Relaxed structures: In0.875Ga0.125As/Al0.5625Ga0.4375As0.3125Sb0.6875 on In0.375Al0.625As(001)

Each layer is strained to the substrate's lattice, and an alloy is one quasirandom cell.

Bulk Al0.5625Ga0.4375As0.3125Sb0.6875, strained in its (001) plane (9 Al, 5 As, 7 Ga and 11 Sb atoms), relaxed in r2SCAN+rVV10:
32
Lattice="8.235 0 0 0 8.235 0 0 0 12.2896" pbc="T T T"
Ga 0.084 4.199 0.766
Ga 4.107 0.011 0.943
Ga 4.007 4.103 0.878
Al 0.015 8.149 0.857
As 2.032 0.005 2.305
As 6.208 0.012 2.287
As 2.011 4.112 2.299
Sb 6.199 4.115 2.295
Ga 1.974 2.058 3.737
Al 2.052 6.175 3.655
Al 6.174 6.287 3.744
Al 6.283 1.958 3.807
As 0.021 2.037 5.271
Sb 4.102 2.05 5.308
Sb 0.023 6.188 5.299
Sb 4.088 6.187 5.299
Al 0.021 0.106 6.792
Al 0.004 4.003 6.761
Ga 4.111 4.135 6.896
Al 4.097 8.218 6.926
Sb 6.214 4.132 8.435
Sb 2.021 4.124 8.457
Sb 2.014 8.227 8.476
Sb 6.22 8.221 8.455
Ga 2.063 2.052 10.017
Al 6.175 2.067 10.027
Ga 1.952 6.185 10.091
Al 6.304 6.17 10.116
Sb 0.02 2.047 11.597
Sb 4.099 2.044 11.609
As 0.024 6.197 11.621
Sb 4.099 6.187 11.61

A superlattice of the two layers (13 Al, 33 As, 14 Ga, 21 In and 15 Sb atoms), relaxed in r2SCAN:
96
Lattice="8.235 0 0 0 8.235 0 0 0 37.1942" pbc="T T T"
In 8.233 4.02 0.644
In 0.034 0.088 0.688
Ga 4.107 4.083 0.73
In 4.072 0.022 0.793
As 2.126 4.072 2.199
As 6.097 4.081 2.175
As 6.202 0.026 2.277
As 2.02 0.038 2.363
In 2.046 6.132 3.831
In 6.181 6.148 3.8
In 2.07 2.1 3.939
In 6.16 2.079 3.867
As 4.124 6.169 5.407
As 8.22 6.158 5.43
As 4.147 2.063 5.512
As 8.201 2.073 5.495
In 8.201 4.142 7.073
In 4.146 4.154 7.058
In 4.14 8.195 7.053
In 8.203 8.207 7.068
As 2.062 4.122 8.605
As 2.069 8.234 8.627
As 6.168 4.221 8.708
As 6.155 8.131 8.728
In 2.086 2.076 10.208
In 6.155 2.075 10.202
In 2.079 6.163 10.209
Ga 6.155 6.157 10.211
As 4.215 6.085 11.747
As 8.134 6.172 11.654
As 8.234 2.059 11.755
As 4.126 2.159 11.844
Ga 4.144 4.146 13.291
In 8.217 4.147 13.302
In 4.156 8.214 13.287
In 8.195 8.203 13.29
As 6.078 4.135 14.818
As 2.165 4.156 14.765
As 2.06 8.207 14.818
As 6.173 8.226 14.926
In 2.079 2.065 16.354
In 2.098 6.18 16.432
In 6.159 2.093 16.454
In 6.145 6.149 16.494
As 4.081 2.048 18.036
As 0.038 2.064 17.997
As 0.032 6.182 18.038
As 4.092 6.187 18.123
Al 0.018 0.022 19.406
Ga 0.085 4.108 19.368
Ga 4.021 4.079 19.421
Ga 4.105 0.039 19.476
As 6.206 0.045 20.837
As 2.037 0.034 20.859
As 2.033 4.087 20.869
Sb 6.191 4.092 20.875
Al 2.051 6.181 22.194
Ga 2.004 2.056 22.33
Al 6.183 6.3 22.279
Al 6.27 1.954 22.402
As 0.029 2.036 23.845
Sb 0.025 6.19 23.849
Sb 4.093 6.194 23.846
Sb 4.108 2.049 23.924
Al 0.006 4.008 25.33
Al 0.024 0.102 25.363
Ga 4.114 4.157 25.481
Al 4.097 8.2 25.513
Sb 2.016 4.129 27.04
Sb 6.224 4.137 27.02
Sb 6.227 8.216 27.035
Sb 2.01 8.22 27.06
Ga 2.06 2.05 28.604
Al 6.18 2.064 28.61
Ga 1.948 6.185 28.689
Al 6.312 6.173 28.708
Sb 0.018 2.039 30.201
Sb 4.102 2.043 30.195
As 0.022 6.203 30.226
Sb 4.103 6.186 30.196
Ga 0.077 4.201 31.657
Ga 4.107 0.008 31.825
Ga 4.009 4.103 31.758
Al 0.013 8.145 31.774
As 6.189 0 33.201
As 2.015 4.116 33.181
Sb 6.193 4.12 33.191
As 2.05 8.231 33.213
Ga 1.976 2.066 34.632
Al 2.082 6.161 34.57
Al 6.278 1.962 34.705
Al 6.137 6.278 34.673
As 0.022 2.031 36.128
Sb 4.1 2.112 36.201
Sb 0.023 6.194 36.159
Sb 4.079 6.111 36.278
